Relaxed structures: Al0.5625Ga0.4375N/GaN on In0.125Ga0.875N(0001)

Each layer is strained to the substrate's lattice, and an alloy is one quasirandom cell.

A superlattice of the two layers (Al14Ga34N48), relaxed in r2SCAN:
96
Lattice="6.454 0 0 -3.227 5.5893 0 0 0 30.4213" pbc="T T T"
N 3.229 3.685 0.648
N 1.613 0.972 0.671
N 4.841 0.974 0.68
N -0.002 3.685 0.652
Al 0.003 1.864 1.239
Al 3.224 1.865 1.235
Ga -1.615 4.656 1.242
Ga 1.615 4.654 1.235
N 0.037 1.886 3.139
N 3.19 1.889 3.131
N 1.616 4.615 3.191
N -1.615 4.656 3.204
Al 1.617 0.936 3.718
Ga 4.837 0.939 3.724
Al -0.002 3.724 3.734
Al 3.229 3.72 3.74
N 1.652 0.914 5.609
N 3.229 3.722 5.642
N -0.001 3.764 5.626
N 4.805 0.917 5.672
Ga 0.009 1.863 6.21
Al 3.219 1.864 6.207
Al -1.613 4.664 6.192
Al 1.614 4.654 6.195
N 3.187 1.841 8.101
N -1.615 4.705 8.095
N 1.614 4.659 8.087
N 0.037 1.841 8.157
Al 1.619 0.93 8.718
Ga 4.833 0.932 8.718
Ga -0.003 3.732 8.706
Ga 3.229 3.725 8.697
N 1.617 0.97 10.624
N 4.838 0.972 10.685
N -0.003 3.689 10.658
N 3.23 3.686 10.652
Al 0.009 1.86 11.224
Al 3.219 1.861 11.23
Ga -1.614 4.664 11.238
Ga 1.614 4.655 11.237
N 0.04 1.883 13.125
N 3.187 1.884 13.128
N 1.614 4.615 13.188
N -1.614 4.66 13.201
Al 1.613 0.937 13.719
Ga 4.841 0.939 13.717
Al -0.001 3.719 13.723
Al 3.228 3.72 13.725
N 1.613 0.934 15.616
N -0.001 3.721 15.618
N 3.228 3.721 15.62
N 4.841 0.934 15.668
Ga 1.613 4.649 16.246
Ga -1.613 4.657 16.239
Ga 0.006 1.865 16.255
Ga 3.221 1.865 16.255
N 0.003 1.863 18.215
N 3.224 1.863 18.215
N -1.613 4.657 18.206
N 1.614 4.654 18.21
Ga 1.614 0.929 18.825
Ga 4.841 0.93 18.818
Ga -0.001 3.726 18.823
Ga 3.228 3.726 18.822
N 1.614 0.93 20.788
N 4.841 0.93 20.784
N 0 3.726 20.786
N 3.228 3.726 20.786
Ga 0 1.863 21.396
Ga 3.228 1.863 21.396
Ga -1.613 4.657 21.398
Ga 1.614 4.657 21.396
N 0 1.863 23.36
N 3.227 1.863 23.36
N -1.613 4.657 23.362
N 1.614 4.657 23.36
Ga 1.614 0.931 23.969
Ga 4.841 0.931 23.969
Ga 0 3.726 23.971
Ga 3.227 3.726 23.972
N 1.613 0.932 25.931
N 4.841 0.931 25.932
N 0 3.727 25.936
N 3.227 3.727 25.936
Ga 0 1.862 26.542
Ga 3.227 1.861 26.542
Ga -1.613 4.66 26.545
Ga 1.613 4.66 26.546
N -0.001 1.861 28.504
N 3.228 1.861 28.504
N -1.613 4.662 28.509
N 1.613 4.662 28.512
Ga 1.613 0.935 29.124
Ga 4.841 0.937 29.126
Ga -0.001 3.724 29.114
Ga 3.228 3.724 29.111

A superlattice of the two layers (Al15Ga33N48), relaxed in r2SCAN:
96
Lattice="6.454 0 0 -3.227 5.5893 0 0 0 30.4213" pbc="T T T"
N 0.036 1.885 0.668
N 3.19 1.888 0.661
N 1.615 4.614 0.666
N -1.616 4.656 0.68
Al 1.616 0.929 1.22
Ga 4.837 0.931 1.225
Al -0.002 3.73 1.226
Al 3.229 3.727 1.233
N 1.651 0.911 3.112
N 3.229 3.726 3.14
N -0.001 3.768 3.123
N 4.805 0.914 3.175
Ga 0.009 1.864 3.709
Al 3.219 1.864 3.705
Al -1.613 4.664 3.696
Al 1.614 4.654 3.699
N 3.187 1.841 5.603
N -1.614 4.703 5.601
N 1.614 4.658 5.592
N 0.038 1.841 5.66
Al 1.62 0.93 6.222
Ga 4.834 0.933 6.222
Ga -0.003 3.731 6.214
Ga 3.23 3.724 6.203
N 1.617 0.97 8.132
N 4.839 0.972 8.193
N -0.003 3.689 8.168
N 3.231 3.685 8.159
Al 0.009 1.86 8.736
Al 3.219 1.862 8.738
Ga -1.615 4.663 8.746
Ga 1.616 4.654 8.745
N 0.041 1.883 10.641
N 3.187 1.886 10.637
N 1.617 4.614 10.697
N -1.616 4.659 10.711
Al 1.617 0.935 11.232
Ga 4.839 0.938 11.227
Al 0 3.723 11.235
Al 3.228 3.72 11.243
N 1.652 0.913 13.126
N 3.228 3.722 13.145
N 0 3.765 13.128
N 4.805 0.914 13.177
Ga 0.006 1.866 13.717
Al 3.222 1.866 13.713
Al -1.613 4.657 13.697
Al 1.614 4.651 13.705
N 3.225 1.864 15.608
N -1.613 4.658 15.598
N 1.614 4.655 15.603
N 0.003 1.864 15.664
Ga 1.621 0.926 16.242
Ga 4.834 0.926 16.237
Ga 0 3.735 16.24
Ga 3.228 3.727 16.231
N 1.616 0.929 18.205
N 4.838 0.929 18.202
N -0.001 3.73 18.203
N 3.228 3.726 18.198
Ga 0 1.863 18.807
Ga 3.227 1.864 18.814
Ga -1.614 4.657 18.817
Ga 1.614 4.657 18.814
N 0 1.863 20.774
N 3.227 1.864 20.779
N -1.614 4.657 20.781
N 1.614 4.657 20.779
Ga 1.613 0.932 21.389
Ga 4.841 0.932 21.389
Ga 0 3.725 21.389
Ga 3.226 3.726 21.392
N 1.613 0.932 23.355
N 4.84 0.932 23.355
N 0 3.725 23.355
N 3.226 3.726 23.357
Ga -0.001 1.863 23.968
Ga 3.227 1.862 23.967
Ga -1.614 4.658 23.965
Ga 1.613 4.658 23.967
N -0.001 1.863 25.934
N 3.227 1.862 25.933
N -1.614 4.658 25.929
N 1.613 4.658 25.933
Ga 1.613 0.93 26.543
Ga 4.84 0.932 26.548
Ga -0.002 3.727 26.543
Ga 3.228 3.727 26.541
N 1.613 0.929 28.508
N 4.84 0.931 28.517
N -0.002 3.728 28.508
N 3.228 3.728 28.504
Ga 0.003 1.865 29.124
Ga 3.223 1.867 29.12
Ga -1.615 4.657 29.126
Ga 1.614 4.653 29.121
